Relaxed crystal structures

CaMn4Si5O15 (P-1), relaxed in r2SCAN+U:
{"group": "P-1", "cell": {"a": 6.721, "b": 7.724, "c": 11.846, "alpha": 105.5, "beta": 92.39, "gamma": 93.79}, "sites": [["Ca", "2i", 0.1348, 0.0464, 0.192], ["Mn", "2i", 0.299, 0.3051, 0.4781], ["Mn", "2i", 0.3126, 0.4924, 0.7708], ["Mn", "2i", 0.3752, 0.683, 0.0552], ["Mn", "2i", 0.4671, 0.8828, 0.3517], ["Si", "2i", 0.0026, 0.7794, 0.3748], ["Si", "2i", 0.1377, 0.2705, 0.9704], ["Si", "2i", 0.2087, 0.4616, 0.2389], ["Si", "2i", 0.2533, 0.7466, 0.5896], ["Si", "2i", 0.3446, 0.9268, 0.8459], ["O", "2i", 0.0165, 0.5795, 0.2794], ["O", "2i", 0.0532, 0.7431, 0.5045], ["O", "2i", 0.0816, 0.7422, 0.0879], ["O", "2i", 0.1316, 0.3177, 0.1131], ["O", "2i", 0.1577, 0.9298, 0.352], ["O", "2i", 0.1985, 0.0563, 0.9354], ["O", "2i", 0.1994, 0.8638, 0.7222], ["O", "2i", 0.2354, 0.2017, 0.6313], ["O", "2i", 0.2467, 0.3269, 0.317], ["O", "2i", 0.3071, 0.5525, 0.6003], ["O", "2i", 0.3093, 0.4007, 0.9359], ["O", "2i", 0.3861, 0.7524, 0.8893], ["O", "2i", 0.3949, 0.6005, 0.2314], ["O", "2i", 0.4409, 0.8436, 0.5407], ["O", "2i", 0.4622, 0.9545, 0.1769]]}

Na4Mn2Si3O10 (C2/c), relaxed in r2SCAN+U:
{"group": "C2/c", "cell": {"a": 9.757, "b": 5.795, "c": 17.223, "beta": 98.51}, "sites": [["Na", "8f", 0.1765, 0.1108, 0.2411], ["Na", "8f", 0.2435, 0.425, 0.4369], ["Mn", "8f", 0.095, 0.4029, 0.0822], ["Si", "4e", 0, 0.6202, 0.25], ["Si", "8f", 0.0686, 0.1049, 0.9004], ["O", "8f", 0.0537, 0.3355, 0.953], ["O", "8f", 0.0955, 0.2037, 0.8118], ["O", "8f", 0.0699, 0.0526, 0.1119], ["O", "8f", 0.1062, 0.4763, 0.2064], ["O", "8f", 0.2085, 0.0393, 0.43]]}

ZnMnSiO4 (R-3), relaxed in r2SCAN+U:
{"group": "R-3", "cell": {"a": 14.089, "c": 9.503}, "sites": [["Zn", "18f", 0.1927, 0.9764, 0.4206], ["Mn", "18f", 0.1876, 0.9768, 0.0846], ["Si", "18f", 0.1945, 0.9822, 0.7427], ["O", "18f", 0.2098, 0.105, 0.7387], ["O", "18f", 0.3173, 0.9978, 0.7425], ["O", "18f", 0.1288, 0.9234, 0.8867], ["O", "18f", 0.1268, 0.9118, 0.6031]]}

Mn3Ga2Si3O12 (Ia-3d), relaxed in r2SCAN+U:
{"group": "Ia-3d", "cell": {"a": 11.753}, "sites": [["Mn", "24c", 0.125, 0, 0.25], ["Ga", "16a", 0, 0, 0], ["Si", "24d", 0.375, 0, 0.25], ["O", "96h", 0.0357, 0.0506, 0.6553]]}

ZnMnSi2O6 (C2/c), relaxed in r2SCANh:
{"group": "C2/c", "cell": {"a": 9.803, "b": 9.369, "c": 5.34, "beta": 110.98}, "sites": [["Zn", "4e", 0, 0.2354, 0.25], ["Mn", "4e", 0, 0.8938, 0.25], ["Si", "8f", 0.196, 0.417, 0.7197], ["O", "8f", 0.1178, 0.2659, 0.6178], ["O", "8f", 0.1264, 0.0868, 0.1615], ["O", "8f", 0.1454, 0.4759, 0.9608]]}

ZnMnSi2O6 (P21/c), relaxed in r2SCANh:
{"group": "P2_1/c", "cell": {"a": 9.767, "b": 8.973, "c": 5.264, "beta": 109.23}, "sites": [["Zn", "4e", 0.2504, 0.6508, 0.2332], ["Mn", "4e", 0.2527, 0.0148, 0.2305], ["Si", "4e", 0.0425, 0.3394, 0.2748], ["Si", "4e", 0.5493, 0.8367, 0.2386], ["O", "4e", 0.8674, 0.3372, 0.166], ["O", "4e", 0.1171, 0.4999, 0.3297], ["O", "4e", 0.1037, 0.2603, 0.5745], ["O", "4e", 0.3739, 0.839, 0.1323], ["O", "4e", 0.6276, 0.9881, 0.3684], ["O", "4e", 0.6032, 0.7114, 0.4837]]}
